Relaxed structures: amorphous Al0.9B0.1O0.33N0.78 on GaN

The learned potential PET-MAD made the insulator by melting and quenching. DFT then relaxed each cell, the stacks only partly.

A periodic stack with two interfaces, and hydrogen caps where the channel is cut (Al63B7Ga120H18N180O24), relaxed in r2SCAN:
412
Lattice="9.5674 5.5237 0 -9.5674 5.5237 0 0 0 48.1922" pbc="T T T"
Ga -0.052 5.542 0.013
Ga 6.384 5.512 0.001
Ga -6.445 5.554 0.011
Ga 4.746 8.245 0.038
Ga 1.569 8.276 0.03
Ga -3.219 5.515 0.061
Ga 3.175 5.501 0.061
N -0.028 1.841 0.642
N 3.165 1.868 0.614
N -4.836 4.608 0.597
N 1.548 4.612 0.611
N 4.787 4.573 0.646
N -3.225 7.353 0.62
N -7.989 4.632 0.68
N -1.635 4.592 0.651
N -0.036 7.348 0.67
N 3.166 7.334 0.679
N 6.36 7.354 0.665
N -1.599 10.11 0.65
Ga -0.003 1.839 2.586
Ga 3.188 1.85 2.578
Ga -7.977 4.612 2.607
Ga -4.795 4.605 2.593
Ga -1.597 4.598 2.605
Ga 1.587 4.603 2.587
Ga 4.791 4.595 2.591
Ga -3.195 7.371 2.587
Ga -0.005 7.363 2.604
Ga 3.185 7.361 2.613
Ga 6.38 7.361 2.602
Ga -1.592 10.127 2.593
N 0 0 3.237
N -4.784 2.762 3.237
N -1.595 2.762 3.237
N 1.595 2.762 3.237
N 4.784 2.762 3.237
N -6.378 5.524 3.237
N -3.189 5.524 3.237
N 0 5.524 3.237
N 3.189 5.524 3.237
N 6.378 5.524 3.237
N -1.595 8.286 3.237
N 1.595 8.286 3.237
Ga 0 0 5.194
Ga -4.784 2.762 5.194
Ga -1.595 2.762 5.194
Ga 1.595 2.762 5.194
Ga 4.784 2.762 5.194
Ga -6.378 5.524 5.194
Ga -3.189 5.524 5.194
Ga 0 5.524 5.194
Ga 3.189 5.524 5.194
Ga 6.378 5.524 5.194
Ga -1.595 8.286 5.194
Ga 1.595 8.286 5.194
N -3.189 1.841 5.835
N 0 1.841 5.835
N 3.189 1.841 5.835
N -7.973 4.603 5.835
N -4.784 4.603 5.835
N -1.595 4.603 5.835
N 1.595 4.603 5.835
N 4.784 4.603 5.835
N 7.973 4.603 5.835
N -3.189 7.365 5.835
N 0 7.365 5.835
N 3.189 7.365 5.835
Ga -3.189 1.841 7.791
Ga 0 1.841 7.791
Ga 3.189 1.841 7.791
Ga -7.973 4.603 7.791
Ga -4.784 4.603 7.791
Ga -1.595 4.603 7.791
Ga 1.595 4.603 7.791
Ga 4.784 4.603 7.791
Ga 7.973 4.603 7.791
Ga -3.189 7.365 7.791
Ga 0 7.365 7.791
Ga 3.189 7.365 7.791
N 0 0 8.432
N -4.784 2.762 8.432
N -1.595 2.762 8.432
N 1.595 2.762 8.432
N 4.784 2.762 8.432
N -6.378 5.524 8.432
N -3.189 5.524 8.432
N 0 5.524 8.432
N 3.189 5.524 8.432
N 6.378 5.524 8.432
N -1.595 8.286 8.432
N 1.595 8.286 8.432
Ga 0 0 10.389
Ga -4.784 2.762 10.389
Ga -1.595 2.762 10.389
Ga 1.595 2.762 10.389
Ga 4.784 2.762 10.389
Ga -6.378 5.524 10.389
Ga -3.189 5.524 10.389
Ga 0 5.524 10.389
Ga 3.189 5.524 10.389
Ga 6.378 5.524 10.389
Ga -1.595 8.286 10.389
Ga 1.595 8.286 10.389
N -3.189 1.841 11.029
N 0 1.841 11.029
N 3.189 1.841 11.029
N -7.973 4.603 11.029
N -4.784 4.603 11.029
N -1.595 4.603 11.029
N 1.595 4.603 11.029
N 4.784 4.603 11.029
N 7.973 4.603 11.029
N -3.189 7.365 11.029
N 0 7.365 11.029
N 3.189 7.365 11.029
H -3.189 1.841 12.049
H 0 1.841 12.049
H 3.189 1.841 12.049
H -7.973 4.603 12.049
H -1.595 4.603 12.049
H 4.784 4.603 12.049
H -3.189 7.365 12.049
H 0 7.365 12.049
H 3.189 7.365 12.049
H -3.189 1.841 16.009
H 0 1.841 16.009
H 3.189 1.841 16.009
H -7.973 4.603 16.009
H -1.595 4.603 16.009
H 4.784 4.603 16.009
H -3.189 7.365 16.009
H 0 7.365 16.009
H 3.189 7.365 16.009
N -3.189 1.841 17.029
N 0 1.841 17.029
N 3.189 1.841 17.029
N -7.973 4.603 17.029
N -4.784 4.603 17.029
N -1.595 4.603 17.029
N 1.595 4.603 17.029
N 4.784 4.603 17.029
N 7.973 4.603 17.029
N -3.189 7.365 17.029
N 0 7.365 17.029
N 3.189 7.365 17.029
Ga 0 0 17.669
Ga -4.784 2.762 17.669
Ga -1.595 2.762 17.669
Ga 1.595 2.762 17.669
Ga 4.784 2.762 17.669
Ga -6.378 5.524 17.669
Ga -3.189 5.524 17.669
Ga 0 5.524 17.669
Ga 3.189 5.524 17.669
Ga 6.378 5.524 17.669
Ga -1.595 8.286 17.669
Ga 1.595 8.286 17.669
N 0 0 19.626
N -4.784 2.762 19.626
N -1.595 2.762 19.626
N 1.595 2.762 19.626
N 4.784 2.762 19.626
N -6.378 5.524 19.626
N -3.189 5.524 19.626
N 0 5.524 19.626
N 3.189 5.524 19.626
N 6.378 5.524 19.626
N -1.595 8.286 19.626
N 1.595 8.286 19.626
Ga -3.189 1.841 20.266
Ga 0 1.841 20.266
Ga 3.189 1.841 20.266
Ga -7.973 4.603 20.266
Ga -4.784 4.603 20.266
Ga -1.595 4.603 20.266
Ga 1.595 4.603 20.266
Ga 4.784 4.603 20.266
Ga 7.973 4.603 20.266
Ga -3.189 7.365 20.266
Ga 0 7.365 20.266
Ga 3.189 7.365 20.266
N -3.189 1.841 22.223
N 0 1.841 22.223
N 3.189 1.841 22.223
N -7.973 4.603 22.223
N -4.784 4.603 22.223
N -1.595 4.603 22.223
N 1.595 4.603 22.223
N 4.784 4.603 22.223
N 7.973 4.603 22.223
N -3.189 7.365 22.223
N 0 7.365 22.223
N 3.189 7.365 22.223
Ga 0 0 22.863
Ga -4.784 2.762 22.863
Ga -1.595 2.762 22.863
Ga 1.595 2.762 22.863
Ga 4.784 2.762 22.863
Ga -6.378 5.524 22.863
Ga -3.189 5.524 22.863
Ga 0 5.524 22.863
Ga 3.189 5.524 22.863
Ga 6.378 5.524 22.863
Ga -1.595 8.286 22.863
Ga 1.595 8.286 22.863
N 0 0 24.82
N -4.784 2.762 24.82
N -1.595 2.762 24.82
N 1.595 2.762 24.82
N 4.784 2.762 24.82
N -6.378 5.524 24.82
N -3.189 5.524 24.82
N 0 5.524 24.82
N 3.189 5.524 24.82
N 6.378 5.524 24.82
N -1.595 8.286 24.82
N 1.595 8.286 24.82
Ga 1.606 4.604 25.444
Ga 7.962 4.627 25.427
Ga -0.003 1.835 25.457
Ga 3.198 1.854 25.461
Ga -7.972 4.604 25.477
Ga -4.781 4.594 25.487
Ga -1.585 4.593 25.475
Ga 4.788 4.612 25.454
Ga -3.207 7.356 25.451
Ga 0.04 7.353 25.491
Ga 3.189 7.374 25.512
Ga 6.366 7.37 25.482
N 0.002 1.795 27.377
N 3.26 1.907 27.408
N -1.557 4.581 27.403
N 1.645 4.597 27.351
N 4.827 4.638 27.363
N 7.926 4.607 27.374
N -7.948 4.653 27.408
N 6.343 7.384 27.418
N -4.764 4.622 27.455
N -3.173 7.354 27.473
N 0.068 7.37 27.54
N 3.173 7.401 27.453
Ga -1.554 8.292 27.76
Ga -1.587 2.693 28.047
Ga 1.584 2.761 27.978
Ga 3.204 5.523 28.04
Ga -6.36 5.596 27.991
Ga 4.847 2.864 28.094
Ga -3.133 5.485 28.054
Ga 0.084 5.451 28.122
Ga 6.373 5.572 28.113
Ga -0.018 10.995 28.083
Ga -4.802 2.779 28.178
Ga 1.663 8.415 28.272
N 1.538 2.637 29.877
N 0.177 4.944 29.917
O -2.776 5.349 29.895
N 3.541 5.567 29.908
O -6.185 5.91 29.864
N -0.309 10.794 29.906
N -1.661 2.5 29.954
N 4.764 3.304 30.047
N -4.874 2.854 30.134
B 4.776 4.873 30.075
N 6.126 5.608 30.096
N 2.01 8.74 30.132
Al 3.239 2.128 30.462
B 0.893 3.846 30.518
Al -1.409 4.248 30.465
Al 3.165 7.243 30.56
Al -0.085 1.676 30.749
Al -3.344 1.978 30.741
Al -6.027 4.297 30.764
Al 7.749 5.186 31.154
Al 0.722 10.064 31.298
Al -3.342 5.528 31.568
Al -4.142 8.491 31.843
N 0.487 3.464 31.857
O -4.92 5.076 32.016
O -2.976 7.151 32.03
O -2.262 4.24 32.073
N -0.342 0.55 32.197
N 3.573 2.183 32.306
O 2.831 7.074 32.289
O 0.104 8.669 32.337
O -7.261 4.535 32.364
N 6.807 4.122 32.468
N -2.999 1.925 32.598
Al -1.456 7.878 32.771
Al 1.955 2.93 32.983
B -2.275 3.089 33.036
Al 1.743 8.354 33.014
Al -0.076 4.724 33.233
Al -6.02 5.931 33.158
O -0.738 6.348 33.28
Al 6.507 5.748 33.572
Al 2.924 6.043 33.827
Al -0.442 1.378 33.903
N 1.783 4.589 33.88
N -1.318 3.373 34.117
N 1.325 1.86 34.439
N 4.744 5.716 34.527
O 2.072 7.487 34.51
N 7.873 5.904 34.748
N -5.821 5.767 34.91
Al 1.578 3.503 35.425
Al 4.688 4.14 35.598
Al -7.54 5.972 35.592
Al -1.504 4.312 35.812
Al 5.15 7.132 35.771
Al -4.667 4.761 35.859
O -3.695 8.518 36.013
N 1.316 9.824 35.973
B 7.579 5.906 36.126
Al 2.244 8.285 36.088
N 4.215 8.598 36.236
N -2.966 5.353 36.269
N 3.108 3.966 36.444
N 0.223 4.103 36.573
N 6.643 6.872 36.702
O 8.211 4.967 36.97
Al -3.394 7.084 37.079
N 1.471 1.12 37.399
Al 1.834 5.193 37.446
N 2.422 6.937 37.442
Al 0.454 10.489 37.431
Al 0.526 2.705 37.949
Al 3.513 3.128 38.075
N -5.146 6.977 38.093
Al 3.72 8.188 38.103
Al -6.644 5.957 38.441
Al -2.775 1.689 38.502
Al -1.911 9.618 38.512
N -2.425 7.802 38.627
N -6.541 4.208 38.726
N 1.81 3.831 38.777
N -0.925 2.315 39.09
N 5.228 7.886 39.245
N -0.177 10.151 39.159
N 6.81 5.542 39.333
Al -4.112 7.588 39.608
N 4.426 3.628 39.699
Al 8.517 6.121 39.969
Al 5.151 5.27 40.257
B -4.497 3.094 40.364
Al 2.672 3.913 40.401
Al -1.688 7.006 40.354
Al -0.452 3.641 40.487
Al -6.668 4.231 40.516
O -7.268 6.059 40.51
Al 0.141 9.393 40.75
N -0.229 5.614 40.882
N -3.389 6.619 40.968
B 1.31 1.275 41.135
N 3.104 5.581 41.094
Al 1.524 6.589 41.126
N 1.677 8.557 41.243
N 1.335 2.74 41.303
N -5.007 3.837 41.344
N -1.222 8.473 41.381
O -1.814 3.202 41.485
N 0.054 0.534 41.64
O 5.871 5.678 41.73
Al -3.394 6.39 42.692
Al -0.244 5.63 42.865
B -0.253 0.821 43.024
Al 3.114 5.49 42.989
Al -1.816 2.916 43.137
Al 1.343 3.046 43.14
Al -4.987 4.124 43.145
N 1.426 6.456 43.088
Al 1.619 8.304 43.117
Al -1.436 8.42 43.119
Al 6.342 5.529 43.279
N -1.578 1.011 43.702
N -0.279 3.883 43.749
N -1.74 6.601 43.681
O 0.916 1.278 43.832
N 2.828 3.836 43.777
N -4.716 5.859 43.772
O -3.358 3.412 43.914
O 0.075 8.998 43.936
N 3.083 9 43.89
O -2.776 9.407 43.913
O 4.706 5.988 44.02
Al -4.928 6.448 45.414
Al 3.132 3.701 45.519
Al -1.661 6.465 45.52
Al -1.588 0.931 45.611
Al 1.426 1.008 45.565
Al -0.118 3.751 45.581
Al 3.068 8.782 45.604
Al -3.163 9.187 45.634
Al -3.304 3.584 45.657
Al 4.774 6.33 45.719
Al 0.029 9.169 45.694
N -4.786 8.242 46.107
N -1.675 2.763 46.228
N 1.494 2.826 46.21
O -3.278 5.452 46.244
N 6.416 5.504 46.237
N 9.528 5.532 46.222
O -6.499 5.803 46.211
N -1.624 8.228 46.249
O -0.414 5.403 46.315
N 4.734 8.175 46.301
O 3.431 5.322 46.39
N 1.527 8.449 46.409
Ga 1.546 2.767 48.145
Ga 4.761 2.754 48.097
Ga -1.625 2.746 48.177
Ga 9.553 5.516 48.174
Ga -1.608 8.27 48.184

A periodic stack with two interfaces, and hydrogen caps where the channel is cut (Al63B7Ga120H18N180O24), relaxed in r2SCAN:
412
Lattice="9.5674 5.5237 0 -9.5674 5.5237 0 0 0 48.052" pbc="T T T"
Ga 1.595 2.799 0.032
Ga -3.101 5.617 0.022
Ga -1.467 8.353 0.015
Ga -1.571 2.832 0.058
Ga 3.248 5.517 0.067
Ga 6.487 5.539 0.063
Ga -4.661 8.288 0.051
N -3.143 1.862 0.644
N 3.238 1.874 0.559
N -4.702 4.646 0.638
N -7.933 4.672 0.604
N -1.529 4.674 0.645
N 0.095 7.41 0.635
N 3.266 7.376 0.617
N 0.016 1.91 0.679
N 1.64 4.633 0.667
N 4.862 4.615 0.658
N -3.078 7.421 0.721
N -1.503 10.16 0.675
Ga -3.187 1.845 2.602
Ga -0.002 1.842 2.604
Ga 3.192 1.843 2.573
Ga -7.976 4.612 2.558
Ga -4.773 4.61 2.59
Ga -1.584 4.617 2.596
Ga 1.592 4.609 2.605
Ga 4.794 4.605 2.609
Ga -3.17 7.372 2.631
Ga 0.013 7.372 2.578
Ga 3.194 7.372 2.579
Ga -1.578 10.127 2.601
N 0 0 3.237
N -4.784 2.762 3.237
N -1.595 2.762 3.237
N 1.595 2.762 3.237
N 4.784 2.762 3.237
N -6.378 5.524 3.237
N -3.189 5.524 3.237
N 0 5.524 3.237
N 3.189 5.524 3.237
N 6.378 5.524 3.237
N -1.595 8.286 3.237
N 1.595 8.286 3.237
Ga 0 0 5.194
Ga -4.784 2.762 5.194
Ga -1.595 2.762 5.194
Ga 1.595 2.762 5.194
Ga 4.784 2.762 5.194
Ga -6.378 5.524 5.194
Ga -3.189 5.524 5.194
Ga 0 5.524 5.194
Ga 3.189 5.524 5.194
Ga 6.378 5.524 5.194
Ga -1.595 8.286 5.194
Ga 1.595 8.286 5.194
N -3.189 1.841 5.835
N 0 1.841 5.835
N 3.189 1.841 5.835
N -7.973 4.603 5.835
N -4.784 4.603 5.835
N -1.595 4.603 5.835
N 1.595 4.603 5.835
N 4.784 4.603 5.835
N 7.973 4.603 5.835
N -3.189 7.365 5.835
N 0 7.365 5.835
N 3.189 7.365 5.835
Ga -3.189 1.841 7.792
Ga 0 1.841 7.792
Ga 3.189 1.841 7.792
Ga -7.973 4.603 7.792
Ga -4.784 4.603 7.792
Ga -1.595 4.603 7.792
Ga 1.595 4.603 7.792
Ga 4.784 4.603 7.792
Ga 7.973 4.603 7.792
Ga -3.189 7.365 7.792
Ga 0 7.365 7.792
Ga 3.189 7.365 7.792
N 0 0 8.432
N -4.784 2.762 8.432
N -1.595 2.762 8.432
N 1.595 2.762 8.432
N 4.784 2.762 8.432
N -6.378 5.524 8.432
N -3.189 5.524 8.432
N 0 5.524 8.432
N 3.189 5.524 8.432
N 6.378 5.524 8.432
N -1.595 8.286 8.432
N 1.595 8.286 8.432
Ga 0 0 10.389
Ga -4.784 2.762 10.389
Ga -1.595 2.762 10.389
Ga 1.595 2.762 10.389
Ga 4.784 2.762 10.389
Ga -6.378 5.524 10.389
Ga -3.189 5.524 10.389
Ga 0 5.524 10.389
Ga 3.189 5.524 10.389
Ga 6.378 5.524 10.389
Ga -1.595 8.286 10.389
Ga 1.595 8.286 10.389
N -3.189 1.841 11.029
N 0 1.841 11.029
N 3.189 1.841 11.029
N -7.973 4.603 11.029
N -4.784 4.603 11.029
N -1.595 4.603 11.029
N 1.595 4.603 11.029
N 4.784 4.603 11.029
N 7.973 4.603 11.029
N -3.189 7.365 11.029
N 0 7.365 11.029
N 3.189 7.365 11.029
H -3.189 1.841 12.049
H 0 1.841 12.049
H 3.189 1.841 12.049
H -7.973 4.603 12.049
H -1.595 4.603 12.049
H 4.784 4.603 12.049
H -3.189 7.365 12.049
H 0 7.365 12.049
H 3.189 7.365 12.049
H -3.189 1.841 16.009
H 0 1.841 16.009
H 3.189 1.841 16.009
H -7.973 4.603 16.009
H -1.595 4.603 16.009
H 4.784 4.603 16.009
H -3.189 7.365 16.009
H 0 7.365 16.009
H 3.189 7.365 16.009
N -3.189 1.841 17.029
N 0 1.841 17.029
N 3.189 1.841 17.029
N -7.973 4.603 17.029
N -4.784 4.603 17.029
N -1.595 4.603 17.029
N 1.595 4.603 17.029
N 4.784 4.603 17.029
N 7.973 4.603 17.029
N -3.189 7.365 17.029
N 0 7.365 17.029
N 3.189 7.365 17.029
Ga 0 0 17.669
Ga -4.784 2.762 17.669
Ga -1.595 2.762 17.669
Ga 1.595 2.762 17.669
Ga 4.784 2.762 17.669
Ga -6.378 5.524 17.669
Ga -3.189 5.524 17.669
Ga 0 5.524 17.669
Ga 3.189 5.524 17.669
Ga 6.378 5.524 17.669
Ga -1.595 8.286 17.669
Ga 1.595 8.286 17.669
N 0 0 19.626
N -4.784 2.762 19.626
N -1.595 2.762 19.626
N 1.595 2.762 19.626
N 4.784 2.762 19.626
N -6.378 5.524 19.626
N -3.189 5.524 19.626
N 0 5.524 19.626
N 3.189 5.524 19.626
N 6.378 5.524 19.626
N -1.595 8.286 19.626
N 1.595 8.286 19.626
Ga -3.189 1.841 20.266
Ga 0 1.841 20.266
Ga 3.189 1.841 20.266
Ga -7.973 4.603 20.266
Ga -4.784 4.603 20.266
Ga -1.595 4.603 20.266
Ga 1.595 4.603 20.266
Ga 4.784 4.603 20.266
Ga 7.973 4.603 20.266
Ga -3.189 7.365 20.266
Ga 0 7.365 20.266
Ga 3.189 7.365 20.266
N -3.189 1.841 22.223
N 0 1.841 22.223
N 3.189 1.841 22.223
N -7.973 4.603 22.223
N -4.784 4.603 22.223
N -1.595 4.603 22.223
N 1.595 4.603 22.223
N 4.784 4.603 22.223
N 7.973 4.603 22.223
N -3.189 7.365 22.223
N 0 7.365 22.223
N 3.189 7.365 22.223
Ga 0 0 22.863
Ga -4.784 2.762 22.863
Ga -1.595 2.762 22.863
Ga 1.595 2.762 22.863
Ga 4.784 2.762 22.863
Ga -6.378 5.524 22.863
Ga -3.189 5.524 22.863
Ga 0 5.524 22.863
Ga 3.189 5.524 22.863
Ga 6.378 5.524 22.863
Ga -1.595 8.286 22.863
Ga 1.595 8.286 22.863
N 0 0 24.82
N -4.784 2.762 24.82
N -1.595 2.762 24.82
N 1.595 2.762 24.82
N 4.784 2.762 24.82
N -6.378 5.524 24.82
N -3.189 5.524 24.82
N 0 5.524 24.82
N 3.189 5.524 24.82
N 6.378 5.524 24.82
N -1.595 8.286 24.82
N 1.595 8.286 24.82
Ga 3.167 1.847 25.422
Ga -4.769 4.6 25.418
Ga -0.003 1.837 25.462
Ga -1.603 4.609 25.476
Ga 1.581 4.591 25.457
Ga 4.782 4.613 25.456
Ga 7.959 4.609 25.538
Ga -3.192 7.35 25.47
Ga -0.002 7.363 25.494
Ga 3.174 7.357 25.465
Ga 6.369 7.359 25.469
Ga 1.566 10.102 25.488
N -4.813 4.583 27.346
N -0.067 1.785 27.365
N 3.065 1.78 27.357
N 1.502 4.523 27.375
N -1.673 4.61 27.42
N 4.731 4.581 27.389
N -3.248 7.301 27.411
N 3.101 7.284 27.383
N 6.287 7.331 27.393
N -0.057 7.352 27.455
N 1.529 10.035 27.521
N 7.892 4.595 27.59
Ga -6.418 5.46 27.793
Ga -1.672 2.722 28.023
Ga 4.686 2.71 27.967
Ga 3.105 5.437 27.994
Ga 4.683 8.244 28.037
Ga 1.476 2.687 28.084
Ga -3.273 5.459 28.115
Ga -0.076 5.487 28.065
Ga 6.235 5.543 28.142
Ga -1.682 8.223 28.08
Ga -0.044 0.027 28.21
Ga 1.571 8.161 28.2
N 4.549 2.639 29.773
N -1.649 2.833 29.833
N -5.26 3.057 29.771
N 2.821 5.263 29.914
O -1.862 7.794 29.939
N 0.191 5.454 30.008
N 0.207 0.308 30.062
N 1.411 2.622 30.079
O -3.663 5.56 30.067
B 1.54 6.004 30.065
O 5.821 5.962 30.053
N 1.487 7.501 30.16
Al 3.086 3.363 30.538
Al -0.213 3.699 30.496
Al -3.588 7.345 30.474
B 0.968 1.343 30.728
Al -2.646 1.724 30.825
Al -4.484 4.174 30.934
Al -0.339 7.557 30.935
Al 4.328 5.558 31.006
Al 3.082 8.101 30.983
B 8.995 5.211 31.19
N -0.079 9.442 31.668
O -3.436 3.005 31.895
O 3.953 4.074 31.944
N 7.98 6.063 31.892
N -6.251 4.171 32.023
O 3.814 6.829 32.136
N 1.114 1.151 32.202
O -3.712 7.598 32.181
O -0.449 3.629 32.261
Al -8.004 4.875 32.309
N -0.799 6.927 32.771
Al -0.482 1.907 32.863
Al 4.894 3.353 33.342
Al -0.626 5.086 33.344
Al -0.293 8.652 33.342
Al -2.721 6.865 33.445
Al -3.14 3.159 33.638
Al 7.322 5.575 33.597
Al 3.218 9.005 33.744
N -2.49 4.974 33.833
Al 4.329 6.398 33.934
N 5.619 5.044 33.977
N 1.441 9.419 34.023
N -1.881 1.828 34.255
O 3.378 3.098 34.407
N 4.735 8.253 34.444
O 0.545 4.494 34.517
N -1.283 9.715 34.51
N -3.675 7.824 34.692
O 2.911 5.958 34.752
Al 2.293 4.387 35.043
B -2.585 5.143 35.294
Al 0.322 10.159 35.285
Al 6.455 3.943 35.557
Al -5.321 7.769 35.731
O -3.89 5.077 35.901
Al -2.031 1.65 36.232
Al -4.724 3.432 36.196
N -1.517 5.207 36.207
Al -0.028 4.198 36.258
O -0.47 2.446 36.605
O -6.617 6.712 36.64
N 1.752 3.759 36.703
N -8.979 5.452 36.848
N 7.112 5.297 36.903
Al 1.22 1.931 36.984
N 5.052 3.34 36.962
N -3.185 2.892 37.09
N -6.172 3.703 37.183
Al -2.78 4.84 37.447
Al -7.217 5.124 37.395
Al -0.925 10.297 37.923
Al 5.633 4.717 38.109
Al -4.353 7.602 38.361
Al 1.91 4.151 38.508
N -3.19 6.151 38.647
Al -3.483 2.45 38.804
N 0.484 5.234 38.837
N -0.416 8.53 38.775
O 1.2 2.174 38.858
Al 3.269 8.949 39.001
N 5.404 6.303 39.237
Al 0.638 7.013 39.184
N -7.51 4.885 39.338
O 2.413 7.401 39.372
N -3.369 8.868 39.393
N 3.369 4.415 39.549
Al -1.989 7.587 39.459
N 8.559 5.611 39.66
N -1.761 3.173 39.833
N -4.606 3.556 39.815
Al -0.359 1.859 39.892
N -5.497 6.997 39.871
Al -4.319 5.463 40.016
Al -7.321 6.608 40.032
Al 3.556 6.153 40.091
Al 0.412 9.779 40.09
Al -0.674 4.784 40.183
Al 6.756 5.69 40.37
Al 4.56 3.343 40.456
N -1.206 6.481 40.735
Al -3.142 3.214 41.196
N 0.847 1.488 41.417
O 5.734 4.711 41.483
N 0.59 9.006 41.733
N -3.652 5.019 41.788
N 0.152 4.298 41.864
N 2.839 6.383 41.949
N 6.986 7.01 41.954
O 3.875 3.127 42.138
Al -2.161 6.159 42.308
Al -0.753 1.119 42.607
Al 1.276 2.948 42.552
Al 2.061 8.219 42.595
Al 1.169 5.688 42.654
Al -0.982 8.884 42.667
Al 3.597 4.845 42.854
Al -5.078 5.034 42.916
Al 6.392 5.483 42.943
N -2.483 7.855 42.975
B -0.671 3.946 43.086
Al -4.226 8.299 43.177
N -6.247 3.799 43.497
N 8.155 5.035 43.523
N -1.512 4.932 43.627
N -0.266 2.593 43.702
N 2.03 4.339 43.723
O 0.81 7.181 43.683
O -4.935 6.599 43.821
N 5.089 4.601 43.929
Al -6.285 3.654 45.336
Al 8.055 4.766 45.413
Al -1.507 5.015 45.417
Al 0.416 7.411 45.43
Al -0.259 2.093 45.482
Al 1.694 4.515 45.49
Al -4.704 6.441 45.55
Al 4.95 4.454 45.684
B -3.225 2.985 45.964
B -2.748 7.606 46.029
N -1.469 8.349 46.022
N -4.545 2.956 46.074
N -1.864 3.164 46.121
N 0.195 5.619 46.07
N -2.895 6.101 46.128
N 1.822 8.356 46.098
N -0.347 0.415 46.153
O 1.167 2.958 46.246
O -5.976 5.371 46.164
N -4.189 8.171 46.165
O 3.305 4.917 46.31
O 6.433 5.259 46.262
Ga 0.038 0.093 47.938
Ga 1.683 8.347 47.949
Ga -4.727 2.791 48.035
Ga -6.324 5.523 48.039
Ga 0.086 5.585 48.008
